Relaxed surfaces of Ra2GeS4 (Pnma)

Miller indices refer to the conventional cell with roughly a = 9.2 Å, b = 7.0 Å, c = 12.5 Å. A slab's termination, or an adsorbate's site, needn't be the most stable one. Unless it was free, the lattice is the bulk crystal's, which may come from another functional.

A (001) slab (4 Ge, 8 Ra and 16 S atoms), relaxed in r2SCAN+rVV10:
28
Lattice="6.9387 0 0 0 9.2244 0 0 0 26.2776" pbc="T T F"
Ra 5.204 8.883 8.102
S 3.543 6.192 8.267
S 6.865 6.192 8.267
S 1.735 0.121 8.845
S 5.204 2.774 8.796
Ra 1.735 3.532 9.136
Ge 1.735 7.119 9.074
Ge 5.204 2.132 10.9
Ra 5.204 5.847 11.234
S 1.735 6.404 11.206
S 5.204 9.17 11.298
S 0.033 3.004 11.874
S 3.437 3.004 11.874
Ra 1.735 0.196 12.182
Ra 1.735 4.808 14.096
S 0.033 7.616 14.403
S 3.437 7.616 14.403
Ra 5.204 1.235 15.044
S 5.204 4.558 14.979
S 1.735 1.792 15.071
Ge 5.204 6.744 15.378
Ra 1.735 8.144 17.141
Ge 1.735 2.506 17.204
S 1.735 4.733 17.432
S 5.204 7.386 17.481
S 3.543 1.58 18.01
S 6.865 1.58 18.01
Ra 5.204 4.271 18.176

A (010) slab (8 Ge, 16 Ra and 32 S atoms), relaxed in r2SCAN+rVV10:
56
Lattice="9.2244 0 0 0 12.3326 0 0 0 29.9461" pbc="T T F"
S 1.564 8.131 8.126
S 6.176 10.367 8.126
Ge 2.376 7.011 9.773
Ra 7.916 8.045 9.817
Ra 3.304 10.453 9.817
Ge 6.988 11.488 9.773
S 6.404 1.295 9.857
S 1.791 4.872 9.857
S 4.587 7.257 10.048
S 9.2 11.242 10.048
Ra 0.158 2.122 10.08
Ra 4.771 4.044 10.08
S 3.097 1.452 11.188
S 7.709 4.714 11.188
S 1.557 7.968 11.646
S 6.169 10.53 11.646
Ge 2.171 0.874 13.111
Ge 6.783 5.292 13.111
Ra 5.811 0.982 13.244
S 9.218 1.296 13.219
S 4.605 4.87 13.219
Ra 1.198 5.184 13.244
Ra 4.372 8.254 13.346
Ra 8.984 10.244 13.346
S 7.421 7.387 13.352
S 2.809 11.112 13.352
S 3.047 1.89 14.845
S 7.659 4.276 14.845
S 1.565 8.057 15.102
S 6.177 10.442 15.102
S 6.416 1.22 16.594
Ra 0.24 2.088 16.6
Ra 4.852 4.078 16.6
S 1.803 4.946 16.594
Ra 8.026 7.149 16.703
S 4.619 7.463 16.727
S 0.007 11.036 16.727
Ra 3.414 11.35 16.703
Ge 2.441 7.04 16.835
Ge 7.053 11.459 16.835
S 3.055 1.802 18.301
S 7.667 4.364 18.301
S 1.516 7.619 18.758
S 6.128 10.88 18.758
S 0.025 1.091 19.898
S 4.637 5.075 19.898
Ra 4.454 8.289 19.866
Ra 9.066 10.21 19.866
Ra 5.92 1.879 20.129
Ra 1.308 4.287 20.129
S 7.433 7.461 20.089
S 2.821 11.038 20.089
Ge 2.236 0.845 20.173
Ge 6.848 5.322 20.173
S 3.048 1.965 21.82
S 7.66 4.201 21.82
